Relaxed point defects in ScZr3N (Pm-3m)

Each is one defect in a periodic cell, named by the atoms that it adds and removes. Nearby atoms may have rearranged, and its site needn't be the most stable one. Unless it was free, the lattice is the bulk crystal's, which may come from another functional.

One interstitial Co atom (CoN16Sc16Zr48), relaxed in r2SCAN with the lattice free:
81
Lattice="-9.075 -9.1653 0 -9.075 0 -9.1653 -18.15 -18.3306 -18.3306" pbc="T T T"
N -34.004 -25.25 -25.254
Zr -29.668 -22.928 -25.235
N -29.496 -20.644 -25.216
Zr -25.122 -18.363 -25.219
Zr -29.668 -25.231 -22.932
Sc -27.234 -18.359 -22.932
Zr -24.783 -16.136 -22.932
Zr -27.235 -20.787 -20.791
N -29.496 -25.212 -20.648
N -29.496 -20.644 -20.648
N -24.957 -20.642 -20.646
Zr -25.122 -18.363 -20.644
N -24.929 -16.085 -20.61
Zr -20.593 -13.763 -20.629
Zr -22.688 -20.483 -20.487
Zr -22.672 -16.232 -20.463
Zr -25.122 -25.215 -18.366
Sc -27.234 -22.928 -18.363
Zr -25.122 -20.641 -18.366
Zr -20.273 -16.044 -18.353
Zr -20.273 -11.482 -18.353
Sc -27.234 -18.346 -18.349
Sc -22.68 -18.346 -18.349
Sc -22.677 -13.763 -18.33
Zr -22.672 -20.459 -16.235
Zr -22.688 -16.208 -16.211
Zr -24.783 -22.928 -16.139
N -24.929 -20.606 -16.088
N -20.408 -16.069 -16.073
N -24.957 -16.049 -16.052
Zr -20.604 -13.763 -16.1
N -20.408 -11.457 -16.073
Zr -16.047 -9.163 -16.054
Zr -20.273 -18.35 -16.048
Zr -18.138 -15.871 -15.875
Zr -18.138 -11.654 -15.875
Zr -20.593 -20.625 -13.766
Sc -22.677 -18.327 -13.766
Zr -20.604 -16.097 -13.766
Sc -22.663 -13.763 -13.766
Sc -18.583 -13.763 -13.766
Co -16.249 -13.763 -13.766
Sc -13.692 -13.763 -13.766
Zr -15.708 -11.39 -13.766
Zr -15.747 -6.896 -13.766
Zr -18.138 -15.871 -11.658
Zr -18.138 -11.654 -11.658
Zr -20.273 -18.35 -11.485
N -20.408 -16.069 -11.46
N -20.408 -11.457 -11.46
Zr -16.047 -9.163 -11.479
N -15.882 -6.883 -11.481
Zr -15.708 -13.763 -11.394
N -15.854 -11.441 -11.444
Zr -11.529 -4.598 -11.432
Zr -13.597 -11.294 -11.298
Zr -13.613 -7.042 -11.322
Zr -16.047 -16.05 -9.167
Zr -16.047 -11.476 -9.167
Sc -18.159 -9.18 -9.184
Sc -13.605 -9.18 -9.184
Zr -11.198 -6.879 -9.179
Sc -13.602 -4.598 -9.203
Sc -9.084 -4.598 -9.17
Zr -11.198 -2.316 -9.179
Zr -13.597 -7.066 -7.07
Zr -13.613 -11.318 -7.046
Zr -15.747 -13.763 -6.9
N -15.882 -11.477 -6.887
Zr -11.198 -9.176 -6.882
N -11.346 -6.882 -6.885
Zr -9.085 -6.738 -6.742
Zr -9.085 -2.457 -6.742
Zr -11.529 -11.429 -4.601
Sc -13.602 -9.199 -4.601
Sc -9.084 -9.167 -4.601
Sc -9.091 -4.598 -4.601
Zr -6.672 -2.299 -4.601
Zr -9.085 -6.738 -2.46
Zr -11.198 -9.176 -2.32
Zr -6.672 -4.598 -2.302
